Relaxed point defects in Li2TaNbO6 (R3)

Each is one defect in a periodic cell, named by the atoms that it adds and removes. Nearby atoms may have rearranged, and its site needn't be the most stable one. Unless it was free, the lattice is the bulk crystal's, which may come from another functional.

One interstitial Co atom (CoLi16Nb8O48Ta8, charge +1, atomic moments summing to 2 μB), relaxed in HSE06:
81
Lattice="-5.1363 -8.8963 0 -10.2726 0 0 -5.1363 -2.9654 -9.2268" pbc="T T T"
Li -12.842 -7.385 -8.748
Ta -17.971 -10.351 -8.604
Ta -12.835 -10.354 -8.536
Ta -15.402 -5.92 -8.538
Ta -10.282 -5.918 -8.541
O -16.338 -10.569 -7.632
O -11.185 -10.556 -7.636
O -13.472 -8.843 -7.573
O -8.344 -8.845 -7.638
O -16.406 -7.257 -7.649
O -11.276 -7.229 -7.576
O -13.775 -6.13 -7.565
O -8.64 -6.132 -7.627
O -10.932 -4.387 -7.65
O -5.768 -4.392 -7.633
O -13.835 -2.786 -7.643
O -8.706 -2.785 -7.634
Li -7.703 -4.437 -7.129
Li -15.401 -8.872 -6.987
Li -10.278 -8.874 -6.972
Li -12.832 -4.443 -6.972
Nb -7.714 -7.44 -6.262
Nb -10.3 -2.91 -6.267
Nb -5.071 -2.938 -6.272
Nb -12.838 -7.397 -6.139
O -7.027 -5.88 -5.356
O -9.294 -4.299 -5.354
O -6.783 -3.133 -5.359
O -14.775 -10.318 -5.304
O -9.617 -10.312 -5.307
O -16.97 -8.731 -5.305
O -11.839 -8.741 -5.263
O -14.499 -7.603 -5.266
O -9.347 -7.631 -5.312
O -12.173 -5.864 -5.263
O -14.392 -4.263 -5.303
O -11.926 -3.167 -5.314
Li -12.841 -10.355 -4.634
Li -10.268 -5.936 -4.639
Li -5.124 -5.906 -4.615
Li -2.565 -1.471 -4.579
Ta -7.702 -4.421 -4.173
Ta -15.429 -8.881 -3.923
Ta -10.263 -8.9 -3.923
Ta -12.824 -4.414 -3.922
O -8.693 -5.785 -3.056
O -6.053 -4.628 -3.05
O -8.37 -2.915 -3.055
O -13.775 -9.092 -2.999
O -8.626 -9.096 -2.996
O -10.911 -7.365 -3.009
O -5.798 -7.363 -2.996
O -13.838 -5.75 -3.012
O -11.19 -4.619 -2.986
O -3.207 -2.901 -3.005
O -11.281 -1.311 -3.005
O -6.124 -1.328 -3.001
Li -12.833 -7.387 -2.375
Li -7.702 -7.442 -2.379
Li -10.294 -2.925 -2.378
Li -5.101 -2.938 -2.384
Nb -10.236 -5.937 -1.659
Nb -5.122 -5.889 -1.653
Co -7.716 -4.458 -1.746
Nb -7.724 -1.467 -1.649
Nb -2.564 -1.466 -1.596
O -12.201 -8.855 -0.695
O -7.059 -8.822 -0.688
O -14.407 -7.226 -0.7
O -9.26 -7.238 -0.687
O -11.901 -6.144 -0.709
O -6.819 -6.076 -0.684
O -9.556 -4.386 -0.674
O -4.495 -4.385 -0.694
O -6.738 -2.864 -0.683
O -11.824 -2.796 -0.684
O -9.351 -1.696 -0.699
O -4.227 -1.694 -0.695
Li -15.406 -8.878 -0.025
Li -10.265 -8.895 -0.013
Li -12.822 -4.431 -0.024

One interstitial N atom (Li16NNb8O48Ta8, charge -3), loosely relaxed in r2SCAN:
81
Lattice="-5.1363 -8.8963 0 -10.2726 0 0 -5.1363 -2.9654 -9.2268" pbc="T T T"
Li -12.796 -7.517 -9.21
Li -10.205 -2.989 -9.176
Ta -12.803 -10.366 -8.684
Ta -17.988 -10.407 -8.568
Ta -15.401 -5.917 -8.516
Ta -10.283 -5.926 -8.512
O -11.154 -10.608 -7.708
Li -10.316 -8.796 -7.686
O -16.316 -10.545 -7.606
O -13.452 -8.86 -7.649
O -8.322 -8.899 -7.557
O -16.405 -7.266 -7.611
O -8.613 -6.074 -7.568
O -10.973 -4.379 -7.605
O -5.822 -4.407 -7.599
O -13.785 -2.835 -7.572
O -8.704 -2.813 -7.644
O -13.801 -6.079 -7.55
O -11.358 -7.122 -7.422
Li -15.336 -8.891 -6.955
Li -7.727 -4.392 -6.991
Li -12.798 -4.47 -6.774
Nb -12.853 -7.421 -6.151
Nb -7.719 -7.415 -6.223
Nb -10.261 -2.946 -6.248
Nb -5.158 -2.915 -6.248
O -9.671 -10.257 -5.35
O -14.619 -7.684 -5.4
O -14.751 -10.332 -5.272
O -9.375 -7.543 -5.265
O -7.005 -5.882 -5.284
O -9.25 -4.325 -5.301
O -11.891 -3.227 -5.32
O -6.816 -3.138 -5.306
O -17.034 -8.763 -5.245
O -11.928 -8.762 -5.192
O -12.258 -5.867 -5.229
O -14.459 -4.24 -5.228
Li -17.982 -10.432 -4.943
Li -15.369 -6.002 -4.674
Li -10.373 -5.861 -4.6
Li -7.733 -1.478 -4.549
Ta -7.73 -4.471 -3.957
Ta -15.422 -8.873 -3.891
Ta -10.248 -8.852 -3.936
Ta -12.956 -4.432 -3.768
O -3.149 -2.48 -3.453
O -13.862 -6.162 -3.32
O -13.743 -9.123 -2.99
O -5.781 -7.369 -2.985
O -10.965 -7.339 -3.006
O -8.686 -5.791 -3
O -11.179 -4.619 -3.009
O -6.084 -4.619 -2.993
O -8.354 -2.936 -2.998
O -6.111 -1.334 -3.004
O -8.686 -8.973 -2.925
O -11.179 -1.314 -2.907
Li -5.089 -2.942 -2.578
Li -12.843 -7.493 -2.39
Li -7.597 -7.42 -2.268
Li -10.242 -2.951 -2.297
N -3.523 -4.241 -1.97
Nb -4.849 -5.717 -1.752
Nb -2.645 -1.681 -1.724
Nb -10.283 -5.903 -1.62
Nb -7.665 -1.504 -1.602
O -12.118 -8.863 -0.676
O -7.162 -8.938 -0.733
O -14.302 -7.262 -0.714
O -9.328 -7.267 -0.678
O -6.784 -6.208 -0.718
O -9.582 -4.372 -0.679
O -6.724 -2.873 -0.658
O -11.776 -2.815 -0.688
O -4.302 -1.758 -0.687
O -9.334 -1.662 -0.665
O -11.895 -6.11 -0.641
Li -5.221 -8.85 -0.211
Li -2.641 -4.437 -0.119
O -4.761 -4.719 -0.033

One interstitial N atom (Li16NNb8O48Ta8, charge -1), loosely relaxed in r2SCAN:
81
Lattice="-5.1363 -8.8963 0 -10.2726 0 0 -5.1363 -2.9654 -9.2268" pbc="T T T"
Li -17.97 -7.446 -9.19
Li -12.864 -7.444 -9.211
Ta -15.408 -5.935 -8.563
Ta -10.274 -5.936 -8.552
Ta -17.992 -10.393 -8.526
Ta -12.854 -10.397 -8.548
O -13.879 -2.852 -7.66
O -16.349 -10.566 -7.583
O -11.221 -10.574 -7.561
O -13.516 -8.872 -7.628
O -8.396 -8.83 -7.645
O -16.417 -7.292 -7.632
O -11.257 -7.295 -7.631
O -13.758 -6.148 -7.623
O -8.629 -6.112 -7.611
O -5.835 -4.466 -7.578
O -10.948 -4.415 -7.633
O -8.722 -2.842 -7.636
Li -10.264 -8.892 -7.017
Li -12.866 -4.449 -6.962
Li -15.422 -8.9 -6.939
Li -7.711 -4.449 -6.937
Nb -12.826 -7.42 -6.236
Nb -7.694 -7.43 -6.233
Nb -10.266 -2.988 -6.217
Nb -5.146 -3.003 -6.233
O -9.175 -10.221 -5.539
O -14.357 -4.39 -5.355
O -6.973 -3.312 -5.415
O -14.734 -10.35 -5.282
O -16.956 -8.771 -5.314
O -11.816 -8.773 -5.328
O -14.492 -7.639 -5.301
O -9.376 -7.568 -5.285
O -12.143 -5.913 -5.299
O -7.03 -5.939 -5.257
O -9.341 -4.362 -5.277
O -11.938 -3.197 -5.308
Li -7.667 -1.55 -4.685
Li -15.403 -5.952 -4.605
Li -10.274 -5.954 -4.555
N -5.02 -1.923 -4.601
Li -12.663 -1.519 -4.551
Ta -10.23 -8.906 -3.984
Ta -12.852 -4.478 -3.954
Ta -7.706 -4.447 -3.959
Ta -15.401 -8.89 -3.919
O -8.599 -9.091 -2.995
O -10.955 -7.388 -2.994
O -5.821 -7.366 -3.017
O -13.847 -5.817 -3.022
O -8.703 -5.8 -3.008
O -11.195 -4.667 -3.009
O -6.052 -4.61 -3.015
O -3.174 -2.963 -2.985
O -8.359 -2.922 -3.005
O -11.268 -1.354 -3.019
O -13.808 -9.067 -2.945
O -6.213 -1.129 -2.75
Li -5.119 -2.867 -2.503
Li -12.829 -7.439 -2.315
Li -7.71 -7.405 -2.346
Li -10.272 -2.99 -2.326
Nb -10.288 -5.969 -1.639
Nb -5.14 -5.917 -1.617
Nb -7.695 -1.505 -1.592
Nb -2.564 -1.489 -1.607
O -7.018 -8.861 -0.661
O -14.438 -7.26 -0.676
O -9.273 -7.304 -0.684
O -11.952 -6.159 -0.685
O -6.812 -6.148 -0.691
O -9.629 -4.419 -0.689
O -4.465 -4.398 -0.684
O -11.865 -2.852 -0.676
O -9.44 -1.697 -0.679
O -4.246 -1.693 -0.704
O -12.248 -8.856 -0.581
O -6.738 -2.868 -0.642
Li -10.24 -0.018 -0.006
Li -5.173 -0.02 -0.004

One interstitial N atom (Li16NNb8O48Ta8, charge +1), loosely relaxed in r2SCAN:
81
Lattice="-5.1363 -8.8963 0 -10.2726 0 0 -5.1363 -2.9654 -9.2268" pbc="T T T"
Li -12.81 -7.443 -9.175
Li -7.739 -7.372 -9.199
Li -10.252 -2.993 -9.22
Ta -15.396 -6.006 -8.597
Ta -10.29 -5.944 -8.56
Ta -12.797 -10.397 -8.54
Ta -17.942 -10.328 -8.547
O -11.128 -10.658 -7.688
O -16.292 -10.532 -7.613
O -13.457 -8.881 -7.607
O -8.406 -8.882 -7.564
O -16.411 -7.31 -7.627
O -11.268 -7.293 -7.637
O -13.763 -6.154 -7.648
O -8.633 -6.167 -7.629
O -5.911 -4.517 -7.609
O -10.891 -4.401 -7.627
O -13.74 -2.84 -7.605
O -8.674 -2.842 -7.642
Li -10.323 -8.929 -7.006
Li -7.82 -4.523 -7.01
Li -15.36 -8.881 -6.928
Li -12.734 -4.513 -6.949
Nb -4.997 -3.239 -6.45
Nb -12.829 -7.408 -6.214
Nb -7.689 -7.402 -6.221
Nb -10.248 -2.916 -6.247
O -14.211 -4.538 -5.506
O -14.735 -10.294 -5.3
O -16.996 -8.758 -5.288
O -9.369 -7.653 -5.279
O -14.509 -7.615 -5.309
O -12.055 -5.913 -5.312
O -7.044 -5.819 -5.326
O -9.168 -4.247 -5.323
O -11.897 -3.172 -5.323
O -9.863 -10.438 -5.177
O -11.859 -8.734 -5.247
O -6.704 -2.864 -5.171
Li -15.389 -5.958 -4.584
Li -10.225 -5.877 -4.643
N -5.382 -2.708 -4.562
Li -12.91 -10.243 -4.501
Li -12.777 -1.512 -4.527
Ta -12.798 -4.488 -3.965
Ta -15.428 -8.88 -3.926
Ta -10.321 -8.772 -3.862
Ta -7.754 -4.476 -3.885
O -3.182 -2.943 -3.068
O -13.801 -9.09 -2.97
O -8.651 -9.101 -3.016
O -5.811 -7.359 -3.009
O -11.01 -7.29 -2.957
O -13.829 -5.787 -3.033
O -8.701 -5.821 -3.004
O -6.07 -4.667 -3.022
O -11.148 -4.636 -3.024
O -8.356 -2.926 -2.967
O -11.281 -1.342 -3.031
O -6.182 -1.158 -2.865
Li -5.146 -2.929 -2.467
Li -10.289 -2.947 -2.38
Li -12.91 -7.417 -2.317
Li -7.684 -7.447 -2.295
Nb -10.287 -5.93 -1.58
Nb -5.132 -5.909 -1.622
Nb -7.716 -1.469 -1.559
Nb -2.578 -1.513 -1.626
O -7.061 -8.849 -0.734
O -9.279 -7.264 -0.683
O -14.376 -7.248 -0.694
O -6.791 -6.148 -0.694
O -9.569 -4.382 -0.701
O -4.471 -4.38 -0.706
O -11.844 -2.863 -0.711
O -6.733 -2.833 -0.655
O -4.241 -1.707 -0.711
O -12.193 -8.818 -0.633
O -11.945 -6.07 -0.639
O -9.415 -1.652 -0.65
Li -15.435 -8.842 -0.16

One interstitial N atom (Li16NNb8O48Ta8, charge +3), loosely relaxed in r2SCAN:
81
Lattice="-5.1363 -8.8963 0 -10.2726 0 0 -5.1363 -2.9654 -9.2268" pbc="T T T"
Li -12.911 -7.531 -9.109
Li -5.142 -2.966 -9.136
Ta -9.922 -6.262 -8.661
Ta -17.973 -10.356 -8.524
Ta -12.851 -10.408 -8.532
Ta -15.404 -5.903 -8.527
N -12.107 -4.684 -8.51
O -11.061 -4.591 -7.787
O -16.329 -10.621 -7.582
O -11.216 -10.574 -7.578
O -13.475 -8.857 -7.615
O -8.341 -8.796 -7.646
O -16.383 -7.266 -7.614
O -11.166 -7.267 -7.638
O -13.758 -6.148 -7.576
O -5.781 -4.392 -7.603
O -8.774 -2.857 -7.646
O -13.864 -2.761 -7.587
O -8.493 -6.046 -7.529
Li -15.379 -8.859 -7.102
Li -10.253 -8.929 -6.904
Li -7.669 -4.371 -6.893
Li -13.103 -4.394 -6.721
Nb -12.818 -7.417 -6.2
Nb -7.651 -7.402 -6.176
Nb -5.143 -2.929 -6.205
Nb -10.217 -2.862 -6.147
O -16.96 -8.843 -5.312
O -11.805 -8.756 -5.289
O -14.497 -7.623 -5.305
O -9.316 -7.63 -5.282
O -12.158 -5.862 -5.31
O -14.4 -4.278 -5.279
O -9.27 -4.3 -5.31
O -11.915 -3.198 -5.344
O -6.821 -3.185 -5.292
O -14.652 -10.318 -5.207
O -9.62 -10.322 -5.249
O -6.995 -5.899 -5.221
Li -12.737 -10.386 -4.758
Li -15.332 -5.896 -4.669
Li -10.24 -5.929 -4.599
Li -2.611 -1.549 -4.601
Ta -15.511 -8.867 -3.993
Ta -10.261 -8.87 -3.902
Ta -12.81 -4.463 -3.914
Ta -7.684 -4.435 -3.9
O -8.63 -9.103 -2.95
O -13.779 -8.905 -3.01
O -5.871 -7.358 -3.019
O -10.919 -7.345 -3.01
O -13.855 -5.789 -3.046
O -8.688 -5.78 -3.013
O -11.172 -4.632 -2.977
O -3.171 -2.899 -3.032
O -11.221 -1.318 -2.975
O -6.145 -1.328 -2.961
O -6.063 -4.584 -2.919
O -8.332 -2.891 -2.937
Li -5.067 -2.925 -2.657
Li -7.784 -7.428 -2.3
Li -12.763 -7.244 -2.319
Li -10.271 -2.983 -2.28
Nb -7.877 -1.236 -1.828
Nb -5.171 -6.053 -1.673
Nb -10.222 -5.9 -1.616
Nb -2.551 -1.495 -1.598
O -7.041 -8.86 -0.658
O -12.141 -8.811 -0.702
O -14.401 -7.293 -0.688
O -9.217 -7.262 -0.706
O -11.891 -6.183 -0.694
O -4.287 -4.501 -0.736
O -9.587 -4.375 -0.665
O -11.813 -2.839 -0.678
O -4.247 -1.77 -0.656
O -9.355 -1.662 -0.695
O -6.769 -6.124 -0.649
O -6.761 -2.582 -0.259
Li -10.191 -8.847 -0.181
Li -12.577 -4.558 -0.031

One interstitial N atom (Li16NNb8O48Ta8, charge +5), loosely relaxed in r2SCAN:
81
Lattice="-5.1363 -8.8963 0 -10.2726 0 0 -5.1363 -2.9654 -9.2268" pbc="T T T"
Nb -7.707 -4.45 -9.11
Ta -17.982 -10.383 -8.626
Ta -12.787 -10.258 -8.562
Ta -15.336 -6.03 -8.551
Ta -10.401 -5.949 -8.559
O -8.549 -5.93 -7.703
O -6.007 -4.444 -7.708
O -8.561 -2.981 -7.705
O -16.364 -10.64 -7.609
O -11.209 -10.539 -7.567
O -8.29 -8.852 -7.619
O -16.359 -7.274 -7.579
O -10.95 -4.443 -7.57
O -13.871 -2.77 -7.62
O -13.595 -8.864 -7.517
O -11.215 -7.347 -7.528
O -13.714 -6.044 -7.53
Li -15.517 -8.974 -7.079
Li -10.153 -8.948 -7.059
Li -12.854 -4.331 -7.069
Li -7.699 -4.446 -6.489
Nb -12.84 -7.42 -6.403
Nb -7.696 -7.36 -6.239
Nb -10.231 -3.002 -6.24
Nb -5.177 -2.971 -6.232
Li -17.955 -10.372 -5.847
O -14.809 -10.317 -5.3
O -9.608 -10.324 -5.334
O -16.976 -8.737 -5.325
O -9.346 -7.667 -5.318
O -7.053 -5.858 -5.259
O -14.371 -4.263 -5.3
O -9.249 -4.305 -5.254
O -11.923 -3.169 -5.327
O -6.8 -3.185 -5.257
O -11.949 -8.788 -5.24
O -14.477 -7.488 -5.244
O -12.086 -5.954 -5.249
Li -10.145 -5.999 -4.593
Li -5.149 -5.793 -4.596
Li -7.815 -1.563 -4.587
Ta -10.469 -8.949 -4.099
Ta -15.35 -8.697 -4.111
Ta -12.694 -4.597 -4.112
Ta -7.707 -4.449 -3.841
O -8.368 -9.304 -3.115
O -3.17 -2.598 -3.107
N -2.569 -1.484 -3.121
O -11.574 -1.449 -3.117
O -13.856 -9.15 -3.008
O -10.809 -7.431 -3.007
O -5.798 -7.369 -2.988
O -13.83 -5.666 -3.004
O -11.182 -4.647 -2.991
O -6.132 -1.348 -3
O -8.644 -5.816 -2.925
O -6.054 -4.589 -2.924
O -8.412 -2.948 -2.929
Li -12.832 -7.413 -2.362
Li -7.613 -7.481 -2.269
Li -10.381 -3.009 -2.259
Li -5.133 -2.869 -2.266
Nb -10.264 -5.995 -1.628
Nb -5.069 -5.888 -1.638
Nb -7.777 -1.449 -1.632
O -12.188 -8.828 -0.733
O -14.4 -7.27 -0.718
O -11.941 -6.151 -0.733
O -6.782 -6.126 -0.655
O -9.611 -4.403 -0.657
Li -7.7 -4.447 -0.679
O -6.715 -2.811 -0.654
O -7.011 -8.797 -0.633
O -9.271 -7.274 -0.615
O -4.47 -4.379 -0.636
O -11.821 -2.878 -0.635
O -9.384 -1.678 -0.638
O -4.289 -1.668 -0.631
Li -15.35 -8.852 -0.05
Li -12.827 -4.533 -0.052
Li -10.348 -8.861 -0.049

One interstitial N atom (Li16NNb8O48Ta8, charge -2, atomic moments summing to 0.8 μB), loosely relaxed in r2SCAN:
81
Lattice="-5.1363 -8.8963 0 -10.2726 0 0 -5.1363 -2.9654 -9.2268" pbc="T T T"
Li -10.234 -2.948 -9.171
Ta -17.975 -10.394 -8.551
Ta -12.83 -10.334 -8.611
Ta -15.422 -5.911 -8.533
Ta -10.273 -5.888 -8.522
Li -10.321 -8.788 -7.899
O -8.704 -2.807 -7.654
O -11.169 -10.565 -7.645
O -16.321 -10.543 -7.598
O -8.361 -8.851 -7.63
O -13.483 -8.832 -7.632
O -16.431 -7.25 -7.632
O -13.814 -6.087 -7.573
O -8.638 -6.062 -7.557
O -5.811 -4.382 -7.618
O -10.992 -4.343 -7.615
O -13.807 -2.831 -7.584
O -11.336 -7.149 -7.461
Li -15.379 -8.871 -6.96
Li -7.711 -4.386 -6.958
Li -12.827 -4.458 -6.835
Nb -12.825 -7.41 -6.184
Nb -7.744 -7.417 -6.221
Nb -10.29 -2.958 -6.22
Nb -5.133 -2.895 -6.226
O -14.613 -7.671 -5.419
O -14.745 -10.324 -5.288
O -9.61 -10.294 -5.274
O -17.035 -8.769 -5.288
O -9.382 -7.548 -5.26
O -7.019 -5.877 -5.299
O -12.234 -5.838 -5.275
O -9.251 -4.309 -5.299
O -11.906 -3.182 -5.268
O -6.806 -3.141 -5.311
O -11.918 -8.751 -5.194
O -14.441 -4.259 -5.242
Li -15.381 -5.968 -4.765
Li -10.337 -5.865 -4.595
Li -12.816 -1.532 -4.644
Li -7.734 -1.487 -4.564
Ta -15.399 -8.849 -3.954
Ta -7.699 -4.454 -3.953
Ta -10.265 -8.864 -3.937
Ta -12.944 -4.491 -3.813
O -13.861 -6.247 -3.373
O -3.218 -2.674 -3.204
O -11.154 -4.648 -3.051
O -13.771 -9.107 -3.006
O -8.647 -8.984 -2.956
O -5.847 -7.385 -3.001
O -10.945 -7.348 -3.001
O -8.66 -5.782 -2.999
O -6.047 -4.606 -2.999
O -8.356 -2.924 -3.011
O -11.232 -1.317 -3.007
O -6.116 -1.319 -2.984
Li -10.271 -2.957 -2.356
Li -5.055 -2.911 -2.425
Li -12.8 -7.502 -2.342
Li -7.665 -7.359 -2.264
N -13.64 -4.737 -1.959
Nb -4.957 -5.887 -1.771
Nb -2.55 -1.49 -1.687
Nb -10.268 -5.894 -1.635
Nb -7.704 -1.491 -1.602
O -7.064 -8.87 -0.691
O -12.153 -8.839 -0.691
O -14.365 -7.292 -0.668
O -9.27 -7.264 -0.699
O -6.771 -6.176 -0.67
O -9.598 -4.361 -0.694
O -11.838 -2.815 -0.715
O -4.25 -1.79 -0.727
O -9.386 -1.655 -0.693
O -11.856 -6.165 -0.634
O -6.767 -2.815 -0.631
O -4.795 -4.558 -0.24
Li -12.872 -4.488 -0.071
Li -5.162 -8.877 -0.015
Li -7.662 -4.497 -0.003

One interstitial N atom (Li16NNb8O48Ta8, atomic moments summing to 0.8 μB), loosely relaxed in r2SCAN:
81
Lattice="-5.1363 -8.8963 0 -10.2726 0 0 -5.1363 -2.9654 -9.2268" pbc="T T T"
Li -17.996 -7.474 -9.189
Li -12.84 -7.43 -9.16
Li -10.275 -2.973 -9.185
Ta -17.993 -10.414 -8.571
Ta -12.834 -10.386 -8.52
Ta -15.43 -5.977 -8.541
Ta -10.282 -5.933 -8.532
O -13.874 -2.982 -7.852
O -8.397 -8.863 -7.686
O -16.366 -10.598 -7.593
O -11.177 -10.553 -7.583
O -13.509 -8.869 -7.595
O -16.425 -7.315 -7.616
O -11.296 -7.275 -7.606
O -8.658 -6.154 -7.572
O -13.798 -6.126 -7.588
O -5.902 -4.472 -7.623
O -10.944 -4.41 -7.622
O -8.707 -2.833 -7.62
Li -10.282 -8.853 -7
Li -12.821 -4.478 -6.975
Li -15.423 -8.918 -6.934
Li -7.752 -4.473 -6.898
Nb -5.095 -3.1 -6.362
Nb -7.72 -7.482 -6.216
Nb -12.838 -7.417 -6.19
Nb -10.264 -2.971 -6.214
O -8.89 -10.528 -5.772
O -6.872 -3.303 -5.36
O -14.738 -10.341 -5.275
O -16.953 -8.794 -5.298
O -9.406 -7.766 -5.291
O -14.528 -7.611 -5.285
O -7.091 -5.976 -5.254
O -12.166 -5.883 -5.277
O -14.394 -4.358 -5.328
O -9.308 -4.356 -5.301
O -11.914 -3.21 -5.285
O -11.891 -8.744 -5.216
N -9.967 -10.49 -4.997
Li -10.257 -5.933 -4.592
Li -5.153 -5.945 -4.574
Li -7.645 -1.559 -4.624
Li -12.598 -1.537 -4.485
Ta -7.706 -4.428 -3.971
Ta -15.392 -8.875 -3.914
Ta -12.833 -4.448 -3.913
Ta -10.337 -8.799 -3.775
O -13.781 -9.078 -2.955
O -5.823 -7.369 -3
O -11.058 -7.261 -2.971
O -13.857 -5.776 -3.009
O -8.747 -5.797 -3.019
O -11.211 -4.589 -2.951
O -6.066 -4.642 -3.008
O -8.372 -2.922 -3.01
O -3.24 -2.897 -3.032
O -11.283 -1.326 -2.997
O -8.665 -9.043 -2.931
O -6.167 -1.311 -2.921
Li -5.143 -2.946 -2.377
Li -12.904 -7.385 -2.281
Li -7.714 -7.381 -2.324
Li -10.268 -2.937 -2.338
Nb -10.255 -5.913 -1.593
Nb -5.16 -5.91 -1.612
Nb -7.729 -1.507 -1.581
Nb -2.568 -1.492 -1.58
O -7.032 -8.858 -0.657
O -12.166 -8.849 -0.701
O -14.407 -7.268 -0.733
O -9.271 -7.275 -0.666
O -11.93 -6.152 -0.663
O -6.817 -6.14 -0.673
O -9.594 -4.389 -0.654
O -4.487 -4.389 -0.678
O -11.878 -2.865 -0.676
O -6.738 -2.85 -0.65
O -9.427 -1.727 -0.71
O -4.248 -1.696 -0.673
Li -15.365 -8.907 -0.103

One interstitial N atom (Li16NNb8O48Ta8, charge +2, atomic moments summing to 0.8 μB), loosely relaxed in r2SCAN:
81
Lattice="-5.1363 -8.8963 0 -10.2726 0 0 -5.1363 -2.9654 -9.2268" pbc="T T T"
Li -12.89 -7.466 -9.104
Li -5.141 -2.96 -9.139
Ta -9.993 -6.206 -8.641
Ta -17.978 -10.362 -8.533
Ta -12.844 -10.399 -8.541
Ta -15.419 -5.917 -8.534
N -12.043 -4.6 -8.328
O -10.824 -4.503 -7.732
O -16.329 -10.622 -7.606
O -11.208 -10.563 -7.59
O -13.481 -8.863 -7.619
O -8.35 -8.806 -7.647
O -16.404 -7.282 -7.62
O -11.191 -7.281 -7.631
O -13.821 -6.208 -7.56
O -8.504 -6.066 -7.561
O -5.787 -4.396 -7.604
O -8.715 -2.84 -7.626
O -13.887 -2.741 -7.591
Li -15.382 -8.874 -7.072
Li -10.244 -8.923 -6.907
Li -7.671 -4.391 -6.899
Li -13.157 -4.45 -6.75
Nb -12.819 -7.429 -6.208
Nb -7.658 -7.409 -6.189
Nb -10.23 -2.914 -6.184
Nb -5.158 -2.928 -6.205
O -11.925 -3.214 -5.366
O -9.616 -10.32 -5.258
O -16.967 -8.834 -5.306
O -11.818 -8.77 -5.277
O -14.5 -7.634 -5.3
O -9.333 -7.628 -5.297
O -12.169 -5.873 -5.318
O -14.415 -4.283 -5.282
O -9.26 -4.308 -5.297
O -6.831 -3.17 -5.292
O -14.687 -10.332 -5.249
O -7.002 -5.899 -5.241
Li -12.777 -10.384 -4.699
Li -15.347 -5.909 -4.664
Li -10.244 -5.934 -4.599
Li -12.868 -1.553 -4.61
Ta -15.477 -8.89 -3.993
Ta -10.26 -8.876 -3.906
Ta -12.809 -4.469 -3.924
Ta -7.691 -4.439 -3.902
O -3.166 -2.902 -3.052
O -8.613 -9.094 -2.976
O -13.767 -8.986 -3.019
O -5.85 -7.371 -3.021
O -10.914 -7.345 -3.015
O -13.84 -5.796 -3.04
O -8.681 -5.785 -3.007
O -11.166 -4.636 -2.997
O -6.044 -4.594 -2.96
O -11.213 -1.344 -2.998
O -6.118 -1.338 -2.951
O -8.315 -2.908 -2.923
Li -5.044 -2.942 -2.606
Li -7.769 -7.426 -2.308
Li -12.773 -7.304 -2.311
Li -10.258 -2.985 -2.295
Nb -7.822 -1.271 -1.753
Nb -5.175 -6.035 -1.676
Nb -10.238 -5.907 -1.607
Nb -2.533 -1.486 -1.614
O -12.175 -8.715 -0.784
O -7.023 -8.842 -0.68
O -14.418 -7.272 -0.683
O -9.24 -7.278 -0.7
O -11.902 -6.131 -0.687
O -6.789 -6.106 -0.674
O -4.359 -4.455 -0.746
O -9.582 -4.376 -0.677
O -11.811 -2.845 -0.695
O -4.205 -1.766 -0.706
O -9.347 -1.657 -0.671
O -6.739 -2.478 -0.213
Li -10.222 -8.893 -0.141
Li -12.648 -4.528 -0.015

One interstitial N atom (Li16NNb8O48Ta8, charge +4, atomic moments summing to 0.8 μB), loosely relaxed in r2SCAN:
81
Lattice="-5.1363 -8.8963 0 -10.2726 0 0 -5.1363 -2.9654 -9.2268" pbc="T T T"
Nb -7.707 -4.45 -9.19
Ta -17.982 -10.381 -8.606
Ta -12.798 -10.245 -8.554
Ta -15.32 -6.028 -8.544
Ta -10.406 -5.964 -8.549
O -8.544 -5.926 -7.734
O -6.011 -4.44 -7.739
O -8.562 -2.987 -7.736
O -16.347 -10.622 -7.624
O -11.204 -10.54 -7.588
O -8.313 -8.843 -7.634
O -16.362 -7.278 -7.597
O -10.955 -4.438 -7.592
O -13.864 -2.789 -7.632
O -13.571 -8.863 -7.503
O -11.222 -7.327 -7.509
O -13.728 -6.062 -7.511
Li -15.492 -8.951 -7.018
Li -10.182 -8.942 -7.012
Li -12.843 -4.355 -7.013
Li -7.699 -4.449 -6.53
Nb -12.839 -7.417 -6.302
Nb -7.696 -7.352 -6.255
Nb -10.219 -3.002 -6.261
Nb -5.186 -2.979 -6.251
Li -17.96 -10.381 -5.69
O -9.627 -10.326 -5.372
O -16.97 -8.724 -5.36
O -11.912 -3.19 -5.37
O -14.791 -10.336 -5.31
O -9.339 -7.642 -5.324
O -7.041 -5.85 -5.279
O -14.398 -4.27 -5.309
O -9.248 -4.318 -5.274
O -6.814 -3.178 -5.276
O -11.882 -8.768 -5.225
O -14.493 -7.565 -5.231
O -12.144 -5.906 -5.235
Li -10.197 -5.981 -4.601
Li -5.134 -5.846 -4.607
Li -7.78 -1.526 -4.596
Ta -15.41 -8.775 -4.052
Ta -12.735 -4.505 -4.055
Ta -10.374 -8.958 -4.045
Ta -7.707 -4.449 -3.857
O -8.408 -9.277 -3.162
O -3.173 -2.647 -3.167
O -11.53 -1.428 -3.165
O -13.859 -9.158 -3.003
O -10.805 -7.426 -3.004
O -5.805 -7.371 -2.995
O -13.839 -5.665 -3.005
O -11.185 -4.639 -2.996
O -6.124 -1.348 -3.003
O -8.645 -5.809 -2.933
O -6.059 -4.589 -2.93
O -8.409 -2.95 -2.937
N -2.567 -1.484 -2.92
Li -12.833 -7.416 -2.371
Li -7.645 -7.536 -2.28
Li -10.406 -2.951 -2.276
Li -5.061 -2.862 -2.277
Nb -10.264 -5.982 -1.626
Nb -5.078 -5.891 -1.637
Nb -7.764 -1.458 -1.63
O -12.193 -8.827 -0.733
O -14.397 -7.267 -0.72
O -11.94 -6.152 -0.734
O -6.785 -6.121 -0.659
O -9.602 -4.404 -0.66
Li -7.699 -4.45 -0.694
O -6.721 -2.82 -0.655
O -6.998 -8.78 -0.649
O -9.271 -7.268 -0.623
O -4.475 -4.381 -0.642
O -11.814 -2.901 -0.649
O -9.378 -1.684 -0.644
O -4.311 -1.665 -0.648
Li -10.348 -8.864 -0.052
Li -15.349 -8.851 -0.049
Li -12.829 -4.532 -0.046
